Relaxed structures from a DFT study of Bi on N's site at the I1 stacking fault on (0001) in AlN (P63mc)

They can include metastable forms and reference structures, such as a clean host or a free molecule. Learned potentials proposed many of the starting structures, and made any amorphous part.

A guest at one site (Al132BiN131), relaxed in r2SCAN:
264
Lattice="9.3213 -5.3817 0 0 10.7633 0 -1.5536 0.8969 27.4203" pbc="T T T"
N 4.659 -2.689 1.867
N 7.77 -2.691 1.87
N 0.003 0.001 1.872
N 3.106 0.001 1.871
N 6.213 0.002 1.867
N 1.555 2.689 1.872
N 4.66 2.69 1.871
N 7.771 2.692 1.866
N 0.001 5.38 1.867
N 3.108 5.38 1.866
N 6.217 5.383 1.867
N 1.555 8.075 1.871
Al 6.214 -1.793 2.449
Al 7.769 0.898 2.449
Al 6.216 3.589 2.449
Al 1.555 6.278 2.449
Al 4.661 6.279 2.449
Al 7.77 -4.485 2.457
Al 3.108 -1.791 2.458
Al 1.555 0.897 2.462
Al 4.66 0.896 2.458
Al 0.003 3.588 2.457
Al 3.106 3.588 2.457
Al 0.001 8.972 2.457
N 6.215 -1.793 4.34
N 7.769 0.898 4.341
N 6.215 3.589 4.339
N 1.554 6.279 4.339
N 4.661 6.279 4.341
N 7.771 -4.487 4.354
N 3.109 -1.79 4.355
N 1.554 0.897 4.361
N 4.659 0.895 4.355
N 0.004 3.588 4.354
N 3.105 3.588 4.354
N 0 8.973 4.354
Al 4.666 -2.692 4.931
Al 7.765 -2.688 4.928
Al 0.002 0.001 4.949
Al 3.106 0.001 4.949
Al 6.219 -0.002 4.931
Al 1.554 2.69 4.949
Al 4.665 2.694 4.928
Al 7.764 2.689 4.931
Al 0.001 5.387 4.93
Al 3.108 5.387 4.931
Al 6.211 5.379 4.93
Al 1.554 8.069 4.928
N 4.669 -2.694 6.822
N 7.761 -2.686 6.815
N 6.222 -0.004 6.822
N 4.67 2.696 6.816
N 7.761 2.687 6.822
N 0.001 5.391 6.821
N 3.108 5.391 6.822
N 6.208 5.378 6.821
N 1.554 8.064 6.816
N 0.004 0.002 6.858
N 3.105 0.002 6.858
N 1.554 2.688 6.858
Al 7.748 -4.474 7.4
Al 6.212 -1.792 7.424
Al 4.682 0.908 7.4
Al 7.769 0.898 7.424
Al -0.018 3.601 7.4
Al 3.127 3.601 7.4
Al 6.218 3.59 7.424
Al 1.554 6.276 7.424
Al 4.662 6.279 7.424
Al 0 8.947 7.4
Al 3.109 8.947 7.4
Al 1.554 0.898 7.452
N 6.209 -1.79 9.322
N 4.698 0.915 9.282
N 7.769 0.898 9.32
N -0.032 3.611 9.282
N 3.141 3.611 9.282
N 6.221 3.592 9.322
N 1.554 6.272 9.322
N 4.662 6.279 9.32
N 7.732 6.296 9.282
N -0.002 8.93 9.282
N 3.111 8.93 9.282
N 1.554 0.898 9.417
Al 3.2 -0.052 9.817
Al 1.554 2.797 9.818
Al -0.091 10.711 9.818
Al 7.762 -2.686 9.916
Al 6.225 0 9.923
Al 4.668 2.695 9.916
Al 7.763 2.683 9.923
Al -0.004 5.391 9.923
Al 3.113 5.391 9.923
Al 6.205 5.382 9.923
Al 1.554 8.066 9.916
Al 4.667 8.064 9.923
N 3.199 -0.052 11.674
Al 1.554 0.898 11.725
N 1.554 2.797 11.674
N -0.091 10.711 11.674
N 4.669 -2.696 11.82
N 7.773 -2.693 11.822
N 6.224 -0.003 11.82
N 4.658 2.689 11.822
N 7.761 2.685 11.82
N 0 5.392 11.82
N 3.109 5.392 11.82
N 6.206 5.378 11.82
N 1.555 8.078 11.822
Al 3.112 -1.795 12.42
Al 6.215 -1.793 12.426
Al 4.665 0.895 12.42
Al 7.769 0.898 12.417
Al 0.001 3.593 12.42
Al 3.108 3.593 12.42
Al 6.215 3.588 12.426
Al 1.555 6.279 12.426
Al 4.662 6.279 12.417
Al 7.765 6.277 12.42
Al -0.003 8.968 12.42
Bi 1.554 0.897 14.165
N 6.197 -1.783 14.35
N 7.769 0.897 14.324
N 6.234 3.599 14.35
N 1.554 6.258 14.35
N 4.662 6.279 14.324
N 4.799 0.905 14.35
N -0.075 3.704 14.35
N 3.184 3.704 14.35
N 7.631 6.287 14.35
N -0.061 8.847 14.35
N 3.17 8.847 14.35
Al 4.644 -0.887 14.968
Al 7.708 -0.835 14.957
Al 6.299 1.817 14.957
Al 1.554 4.465 14.968
Al 4.723 4.546 14.957
Al 7.786 4.495 14.968
Al -0.021 7.092 14.957
Al 3.13 7.093 14.957
Al 6.132 7.198 14.957
Al -0.359 2.002 15.088
Al 3.467 2.002 15.088
Al 1.554 9.452 15.088
N 4.654 -0.892 16.875
N 7.751 -0.883 16.866
N -0.081 1.841 16.946
N 3.19 1.842 16.947
N 6.235 1.803 16.866
N 1.554 4.477 16.875
N 4.679 4.498 16.866
N 7.776 4.489 16.875
N -0.002 7.154 16.866
N 3.111 7.154 16.866
N 6.195 7.184 16.866
N 1.554 9.772 16.947
Al 1.555 0.897 17.346
Al 6.209 -1.79 17.464
Al 4.698 0.892 17.5
Al 7.769 0.897 17.475
Al -0.012 3.623 17.5
Al 3.121 3.623 17.5
Al 6.221 3.591 17.464
Al 1.555 6.273 17.464
Al 4.662 6.279 17.475
Al 7.732 6.273 17.5
Al -0.022 8.941 17.5
Al 3.131 8.941 17.5
N 1.555 0.897 19.3
N 3.124 -1.803 19.384
N 6.218 -1.795 19.363
N 4.678 0.889 19.384
N 7.769 0.897 19.369
N 0 3.607 19.384
N 3.109 3.607 19.384
N 6.212 3.586 19.363
N 1.555 6.283 19.363
N 4.662 6.279 19.369
N 7.752 6.27 19.384
N -0.015 8.96 19.384
Al 1.554 -0.889 19.922
Al 0.007 1.791 19.922
Al 3.102 1.791 19.922
Al 6.211 -3.585 19.964
Al 4.67 -0.901 19.967
Al 7.764 -0.894 19.964
Al 6.22 1.797 19.964
Al 1.554 4.494 19.967
Al 4.666 4.488 19.964
Al 7.761 4.48 19.967
Al 0.001 7.171 19.964
Al 3.108 7.171 19.964
N 1.554 -0.894 21.829
N 0.004 1.793 21.829
N 3.105 1.793 21.829
N 6.212 -3.585 21.855
N 4.664 -0.898 21.856
N 7.765 -0.896 21.855
N 6.218 1.797 21.855
N 1.554 4.488 21.856
N 4.665 4.486 21.855
N 7.766 4.484 21.856
N 0.002 7.172 21.855
N 3.107 7.172 21.855
Al 7.772 -4.482 22.429
Al 3.104 -1.792 22.429
Al 6.214 -1.793 22.444
Al 1.554 0.897 22.423
Al 4.658 0.9 22.429
Al 7.769 0.897 22.442
Al 0.001 3.584 22.429
Al 3.108 3.584 22.429
Al 6.216 3.589 22.444
Al 1.554 6.278 22.444
Al 4.662 6.279 22.442
Al 0.005 8.972 22.429
N 7.771 -4.483 24.325
N 3.106 -1.793 24.326
N 6.215 -1.793 24.335
N 1.554 0.898 24.321
N 4.66 0.899 24.326
N 7.769 0.897 24.334
N 0.001 3.586 24.325
N 3.108 3.586 24.326
N 6.215 3.588 24.335
N 1.554 6.279 24.335
N 4.662 6.279 24.334
N 0.003 8.971 24.326
Al 6.217 -3.588 24.916
Al 1.554 -0.895 24.912
Al 4.66 -0.896 24.913
Al 7.77 -0.898 24.916
Al 0.002 1.794 24.913
Al 3.106 1.794 24.912
Al 6.213 1.794 24.916
Al 1.554 4.482 24.913
Al 4.66 4.484 24.916
Al 7.771 4.487 24.913
Al 0.001 7.178 24.916
Al 3.108 7.178 24.916
N 6.217 -3.588 26.81
N 1.554 -0.895 26.808
N 4.661 -0.896 26.809
N 7.77 -0.898 26.81
N 0.002 1.794 26.808
N 3.106 1.794 26.808
N 6.214 1.794 26.81
N 1.554 4.483 26.808
N 4.66 4.484 26.811
N 7.77 4.487 26.808
N 0.001 7.178 26.811
N 3.108 7.177 26.81
Al 3.107 -1.792 27.394
Al 6.216 -1.794 27.395
Al -1.551 0.898 27.396
Al 1.554 0.898 27.396
Al 4.66 0.898 27.394
Al 0.001 3.587 27.396
Al 3.106 3.587 27.396
Al 6.216 3.589 27.392
Al -1.553 6.278 27.393
Al 1.555 6.278 27.392
Al 4.662 6.28 27.393
Al 0.001 8.972 27.396

A guest at one site (Al132BiN131), relaxed in r2SCAN:
264
Lattice="9.3213 -5.3817 0 0 10.7633 0 -1.5536 0.8969 27.4203" pbc="T T T"
N 4.661 -2.691 1.85
N 6.215 0 1.847
N 7.768 2.691 1.85
N 6.214 5.381 1.848
N 1.554 8.073 1.848
N 7.769 -2.688 1.862
N 0.003 0 1.861
N 3.104 0 1.862
N 1.554 2.691 1.868
N 4.659 2.693 1.862
N -0.001 5.379 1.862
N 3.109 5.379 1.861
Al 6.21 -1.791 2.439
Al 4.664 0.895 2.436
Al 7.763 0.899 2.439
Al 6.219 3.591 2.439
Al 1.554 6.283 2.435
Al 4.666 6.281 2.439
Al 7.765 6.277 2.435
Al 0.001 8.964 2.439
Al 3.107 8.964 2.439
Al 1.554 0.898 2.455
Al 0.001 3.587 2.455
Al 3.107 3.587 2.455
N 6.207 -1.789 4.33
N 4.668 0.893 4.322
N 7.76 0.901 4.33
N 6.222 3.593 4.33
N 1.554 6.287 4.322
N 4.669 6.283 4.33
N 7.761 6.274 4.322
N 0.001 8.96 4.33
N 3.107 8.96 4.33
N 1.554 0.898 4.362
N 0.001 3.587 4.361
N 3.106 3.587 4.362
Al 4.661 -2.691 4.932
Al 7.748 -2.701 4.907
Al 3.126 -0.013 4.908
Al 6.215 0 4.933
Al 4.681 2.681 4.908
Al 7.768 2.691 4.932
Al -0.001 5.404 4.907
Al 3.109 5.404 4.907
Al 6.214 5.381 4.933
Al 1.554 8.073 4.933
Al -0.018 10.751 4.907
Al 1.554 2.691 4.95
N 4.661 -2.691 6.827
N 7.732 -2.707 6.789
N 3.139 -0.023 6.789
N 6.215 0 6.832
N 4.697 2.675 6.789
N 7.768 2.691 6.827
N -0.004 5.421 6.789
N 3.112 5.421 6.789
N 6.214 5.381 6.832
N 1.554 8.073 6.832
N -0.032 10.74 6.789
N 1.554 2.691 6.9
Al 1.554 0.802 7.318
Al -0.082 3.635 7.318
Al 3.189 3.635 7.318
Al 7.768 -4.484 7.428
Al 6.204 -1.792 7.428
Al 4.661 0.897 7.428
Al 7.761 0.906 7.428
Al 6.225 3.59 7.428
Al 1.554 6.278 7.428
Al 4.668 6.287 7.428
Al -0.004 8.959 7.428
Al 3.111 8.959 7.428
N 1.554 0.798 9.171
N -0.085 3.637 9.171
N 3.193 3.638 9.171
N 7.79 -4.472 9.34
N 6.2 -1.783 9.324
N 4.639 0.91 9.34
N 7.751 0.904 9.325
Al 1.554 2.691 9.273
N 6.228 3.599 9.324
N 1.554 6.253 9.34
N 4.677 6.286 9.324
N 0.003 8.952 9.324
N 3.105 8.952 9.324
Al 4.661 -2.691 9.924
Al 7.767 -2.666 9.925
Al 0.022 -0.013 9.925
Al 3.086 -0.013 9.925
Al 6.198 0.01 9.927
Al 4.661 2.716 9.925
Al 7.768 2.691 9.924
Al -0.022 5.37 9.925
Al 3.129 5.37 9.925
Al 6.231 5.392 9.927
Al 1.554 8.053 9.927
Bi 1.554 2.691 11.717
N 4.661 -2.69 11.824
N 7.636 -2.656 11.844
N 3.143 -0.131 11.844
N 6.176 0.022 11.835
N 4.793 2.726 11.844
N 7.768 2.691 11.824
N 6.253 5.404 11.835
N -0.096 5.479 11.844
N 3.203 5.479 11.844
N 1.554 8.029 11.835
N -0.036 10.632 11.844
Al 7.806 -4.462 12.427
Al 6.129 -1.754 12.439
Al 4.622 0.919 12.427
Al 7.691 0.952 12.439
Al 6.3 3.627 12.439
Al 1.554 6.234 12.426
Al 4.738 6.333 12.439
Al -0.009 8.876 12.439
Al 3.116 8.876 12.439
Al 1.554 0.483 12.623
Al -0.358 3.795 12.623
Al 3.466 3.795 12.623
N 7.786 -4.475 14.349
N 4.644 0.907 14.349
N 1.554 6.258 14.349
N 6.19 -1.771 14.364
N 7.736 0.906 14.364
N 6.239 3.611 14.364
N 4.694 6.288 14.364
N 0.009 8.936 14.364
N 3.1 8.936 14.364
N 1.554 0.805 14.489
N -0.079 3.634 14.489
N 3.188 3.634 14.489
Al 6.235 -3.567 14.966
Al 4.633 -0.89 14.965
Al 7.7 -0.858 15.048
Al 0.002 1.795 14.975
Al 3.106 1.795 14.975
Al 6.195 1.815 14.966
Al 1.554 4.483 14.975
Al 4.73 4.524 15.048
Al 7.797 4.491 14.965
Al -0.007 7.147 14.965
Al 3.116 7.147 14.966
Al 1.554 9.787 15.048
N 6.223 -3.578 16.867
N 4.649 -0.895 16.867
N 7.739 -0.88 16.918
N 0 1.793 16.876
N 3.108 1.794 16.876
N 6.207 1.803 16.867
N 1.554 4.485 16.876
N 4.691 4.502 16.918
N 7.781 4.486 16.867
N -0.004 7.164 16.867
N 3.112 7.164 16.867
N 1.554 9.832 16.918
Al 7.773 -4.482 17.462
Al 6.198 -1.791 17.476
Al 1.554 0.889 17.452
Al 4.657 0.899 17.462
Al 7.758 0.91 17.476
Al -0.006 3.591 17.452
Al 3.114 3.591 17.452
Al 6.232 3.59 17.477
Al 1.554 6.273 17.462
Al 4.672 6.292 17.476
Al -0.005 8.953 17.476
Al 3.114 8.953 17.476
N 6.208 -1.796 19.366
N 1.554 0.894 19.352
N 4.663 0.896 19.357
N 7.766 0.903 19.366
N -0.001 3.589 19.352
N 3.11 3.589 19.352
N 6.222 3.586 19.366
N 1.554 6.28 19.357
N 4.663 6.285 19.366
N 7.767 6.277 19.357
N -0.004 8.964 19.366
N 3.112 8.964 19.366
Al 7.767 -0.897 19.94
Al 0.002 1.795 19.938
Al 3.106 1.794 19.938
Al 1.554 4.483 19.938
Al 4.662 4.485 19.94
Al 1.554 9.865 19.94
Al 6.217 -3.587 19.953
Al 4.66 -0.896 19.953
Al 6.213 1.794 19.953
Al 7.77 4.486 19.953
Al 0.001 7.173 19.953
Al 3.107 7.173 19.953
N 6.216 -3.588 21.844
N 1.554 -0.898 21.836
N 4.661 -0.896 21.844
N 7.768 -0.897 21.836
N 0.001 1.794 21.834
N 3.107 1.794 21.834
N 6.213 1.794 21.844
N 1.554 4.484 21.834
N 4.661 4.485 21.836
N 7.769 4.486 21.844
N 0.001 7.174 21.844
N 3.107 7.174 21.844
Al 7.771 -4.483 22.427
Al 3.106 -1.794 22.426
Al 6.216 -1.793 22.426
Al 1.554 0.897 22.421
Al 4.659 0.898 22.427
Al 7.768 0.895 22.426
Al 0.001 3.587 22.422
Al 3.107 3.587 22.421
Al 6.214 3.589 22.426
Al 1.554 6.275 22.427
Al 4.662 6.277 22.426
Al 0.002 8.969 22.426
N 7.77 -4.484 24.32
N 3.107 -1.794 24.319
N 6.216 -1.794 24.319
N 1.553 0.898 24.316
N 4.66 0.898 24.32
N 7.768 0.895 24.319
N 0.001 3.588 24.317
N 3.106 3.588 24.316
N 6.214 3.588 24.319
N 1.554 6.276 24.32
N 4.662 6.278 24.32
N 0.001 8.969 24.32
Al 6.216 -3.587 24.905
Al 1.554 -0.896 24.903
Al 4.661 -0.897 24.903
Al 7.769 -0.898 24.906
Al 0.001 1.795 24.905
Al 3.106 1.795 24.905
Al 6.215 1.794 24.903
Al 1.553 4.483 24.905
Al 4.66 4.484 24.903
Al 7.768 4.486 24.903
Al 0 7.174 24.905
Al 3.107 7.175 24.903
N 6.216 -3.587 26.8
N 1.554 -0.895 26.796
N 4.662 -0.898 26.796
N 7.77 -0.898 26.8
N 0.001 1.796 26.8
N 3.106 1.795 26.799
N 6.216 1.793 26.796
N 1.553 4.483 26.8
N 4.659 4.483 26.796
N 7.768 4.486 26.796
N 0 7.174 26.8
N 3.106 7.175 26.796
Al 3.107 -1.794 27.379
Al 6.216 -1.793 27.386
Al -1.551 0.897 27.386
Al 1.552 0.897 27.386
Al 4.661 0.897 27.378
Al 7.768 0.895 27.386
Al 0.001 3.588 27.391
Al 3.106 3.589 27.386
Al 6.214 3.588 27.379
Al 1.554 6.277 27.386
Al 4.66 6.278 27.378
Al 0 8.97 27.378

A guest at one site (Al132BiN131), relaxed in r2SCAN:
264
Lattice="9.3213 -5.3817 0 0 10.7633 0 -1.5536 0.8969 27.4203" pbc="T T T"
N 7.769 -2.693 1.887
N 0 0 1.886
N 3.105 0 1.885
N 6.213 -0.001 1.888
N 1.553 2.689 1.886
N 4.659 2.689 1.886
N 7.768 2.69 1.888
N -0.001 5.379 1.889
N 3.107 5.379 1.888
N 6.215 5.382 1.889
N 1.553 8.072 1.886
N 4.659 8.072 1.888
Al 7.768 -4.486 2.475
Al 3.106 -1.794 2.473
Al 6.214 -1.795 2.472
Al 1.553 0.896 2.475
Al 4.659 0.896 2.473
Al 7.768 0.896 2.473
Al 0 3.586 2.475
Al 3.106 3.585 2.473
Al 6.213 3.587 2.472
Al 1.553 6.278 2.472
Al 4.66 6.277 2.473
Al 0 8.969 2.473
N 3.107 -1.794 4.364
N 6.215 -1.796 4.364
N 1.553 0.896 4.368
N 4.66 0.895 4.364
N 7.768 0.896 4.365
N 0 3.587 4.369
N 3.106 3.586 4.365
N 6.213 3.587 4.364
N 1.553 6.278 4.364
N 4.66 6.277 4.365
N 7.767 6.277 4.369
N 0 8.97 4.365
Al 6.214 -0.001 4.949
Al 4.66 2.689 4.95
Al 7.767 2.69 4.949
Al 3.106 5.38 4.949
Al 1.553 8.072 4.95
Al 4.661 8.071 4.949
Al 7.767 -2.692 4.954
Al 3.108 -0.002 4.954
Al 1.554 2.69 4.954
Al 0 5.382 4.953
Al 6.212 5.38 4.953
Al 0 10.762 4.954
N 7.766 -2.691 6.848
N 3.11 -0.003 6.847
N 6.215 -0.001 6.84
N 1.554 2.69 6.848
N 4.66 2.689 6.84
N 7.767 2.691 6.84
N 0 5.384 6.847
N 3.106 5.38 6.84
N 6.211 5.379 6.847
N 1.553 8.072 6.84
N 4.661 8.071 6.84
N 0 10.761 6.848
Al 6.21 -1.793 7.431
Al 1.556 0.894 7.429
Al 4.665 0.897 7.43
Al 7.763 0.899 7.43
Al 0 3.59 7.429
Al 3.111 3.589 7.431
Al 6.213 3.581 7.43
Al 1.557 6.281 7.43
Al 4.655 6.279 7.43
Al 7.764 6.276 7.429
Al 0 8.963 7.431
Al 3.108 8.963 7.43
N 6.208 -1.792 9.323
N 1.561 0.891 9.324
N 4.671 0.898 9.321
N 7.76 0.904 9.32
N 0 3.595 9.324
N 3.113 3.59 9.323
N 6.21 3.576 9.321
N 1.56 6.286 9.321
N 4.649 6.279 9.32
N 7.76 6.273 9.324
N 0 8.961 9.323
N 3.11 8.958 9.321
Al 7.761 -2.689 9.893
Al 3.128 -0.013 9.89
Al 6.218 -0.001 9.925
Al 1.559 2.693 9.893
Al 4.658 2.686 9.925
Al 7.765 2.693 9.925
Al 0 5.405 9.89
Al 3.102 5.381 9.925
Al 6.193 5.368 9.89
Al 1.555 8.075 9.925
Al 4.662 8.067 9.925
Al 0 10.755 9.893
N 7.768 -2.692 11.782
N 3.152 -0.027 11.769
N 6.229 -0.006 11.825
N 1.553 2.69 11.782
N 4.648 2.679 11.825
N 7.764 2.705 11.825
N 0 5.432 11.769
N 3.091 5.376 11.825
N 6.169 5.354 11.769
N 1.557 8.087 11.825
N 4.672 8.06 11.825
N 0 10.762 11.782
Al 1.604 0.866 12.296
Al 0 3.646 12.296
Al 7.716 6.248 12.296
Al 3.123 -1.798 12.415
Al 6.227 -1.803 12.423
Al 4.671 0.883 12.415
Al 7.773 0.911 12.415
Al 3.094 3.579 12.423
Al 6.198 3.584 12.415
Al 1.547 6.293 12.415
Al 4.65 6.265 12.415
Al 0 8.983 12.423
N 1.62 0.857 14.171
N 0 3.664 14.171
N 7.7 6.239 14.171
N 3.128 -1.797 14.326
N 6.237 -1.808 14.349
N 4.672 0.878 14.326
N 7.777 0.915 14.326
N 3.084 3.573 14.349
N 6.193 3.585 14.326
N 1.544 6.296 14.326
N 4.648 6.26 14.326
N 0 8.994 14.348
Al 0 1.793 14.414
Al 1.574 -0.886 14.932
Al 4.68 -0.91 14.948
Al 7.789 -0.886 14.932
Al 3.107 1.768 14.932
Al 6.214 1.793 14.928
Al 1.532 4.496 14.932
Al 4.64 4.472 14.948
Al 7.746 4.496 14.932
Al 6.214 7.15 14.932
Al 0 7.197 14.948
Al 3.107 7.174 14.928
Bi 0 1.793 16.807
N 6.214 1.793 16.826
N 3.107 7.174 16.826
N 4.696 -0.919 16.86
N 7.728 -0.766 16.853
N 3.241 1.761 16.853
N 7.673 4.383 16.853
N 4.624 4.463 16.86
N 1.593 4.615 16.853
N 6.08 7.143 16.853
N 0 7.216 16.86
N 1.648 9.765 16.853
Al 6.253 -1.818 17.452
Al 4.751 0.864 17.451
Al 7.75 0.99 17.451
Al 6.141 3.524 17.451
Al 3.067 3.564 17.452
Al 4.57 6.246 17.451
Al 1.571 6.371 17.451
Al 3.179 8.906 17.451
Al 0 9.014 17.452
Al 1.938 0.674 17.629
Al 0 4.031 17.629
Al 7.383 6.055 17.629
N 6.227 -1.803 19.368
N 4.681 0.886 19.363
N 7.765 0.919 19.363
N 3.094 3.579 19.368
N 6.195 3.573 19.363
N 1.556 6.3 19.363
N 4.639 6.268 19.363
N 0 8.983 19.368
N 3.125 8.955 19.363
N 1.642 0.844 19.478
N 0 3.689 19.477
N 7.678 6.226 19.477
Al 0 1.793 19.872
Al 4.669 -0.903 19.96
Al 7.739 -0.865 20.011
Al 3.15 1.801 20.011
Al 6.214 1.793 19.974
Al 7.753 4.442 20.011
Al 1.582 4.517 20.011
Al 4.651 4.478 19.96
Al 0 7.185 19.96
Al 3.107 7.174 19.974
Al 6.171 7.182 20.011
Al 1.568 9.824 20.011
N 0 1.793 21.814
N 4.657 -0.897 21.861
N 7.748 -0.886 21.891
N 3.127 1.803 21.891
N 6.214 1.793 21.867
N 1.572 4.495 21.891
N 4.663 4.485 21.861
N 7.767 4.461 21.891
N 0 7.171 21.861
N 3.107 7.174 21.867
N 6.194 7.185 21.891
N 1.554 9.843 21.891
Al 7.771 -4.484 22.426
Al 1.55 0.898 22.426
Al 0 3.582 22.426
Al 6.204 -1.789 22.474
Al 4.667 0.892 22.467
Al 7.767 0.903 22.467
Al 3.117 3.592 22.474
Al 6.207 3.583 22.467
Al 1.553 6.285 22.467
Al 4.654 6.274 22.467
Al 0 8.956 22.474
Al 3.114 8.964 22.467
N 7.769 -4.485 24.331
N 1.552 0.897 24.331
N 0 3.585 24.331
N 3.112 -1.797 24.356
N 6.211 -1.793 24.36
N 4.664 0.892 24.356
N 7.769 0.901 24.356
N 3.11 3.588 24.36
N 6.209 3.585 24.356
N 1.552 6.282 24.356
N 4.657 6.274 24.356
N 0 8.965 24.36
Al 1.554 -0.894 24.931
Al 4.661 -0.899 24.948
Al 7.771 -0.899 24.931
Al 0 1.793 24.924
Al 3.104 1.79 24.931
Al 6.214 1.793 24.945
Al 1.549 4.482 24.931
Al 4.66 4.483 24.948
Al 7.766 4.487 24.931
Al 0 7.175 24.948
Al 3.107 7.174 24.945
Al 6.217 7.172 24.931
N 1.554 -0.896 26.826
N 4.66 -0.898 26.836
N 7.769 -0.899 26.826
N -0.001 1.793 26.82
N 3.105 1.791 26.826
N 6.214 1.793 26.835
N 1.551 4.483 26.826
N 4.66 4.484 26.836
N 7.767 4.486 26.826
N 0 7.174 26.836
N 3.107 7.174 26.835
N 6.215 7.173 26.826
Al 6.216 -1.796 27.414
Al -1.553 0.897 27.413
Al 1.552 0.897 27.413
Al 4.659 0.897 27.417
Al -0.001 3.585 27.413
Al 3.105 3.585 27.413
Al 6.215 3.588 27.417
Al -1.554 6.275 27.418
Al 1.553 6.276 27.417
Al 4.662 6.278 27.418
Al 0 8.971 27.413
Al 3.105 8.969 27.417
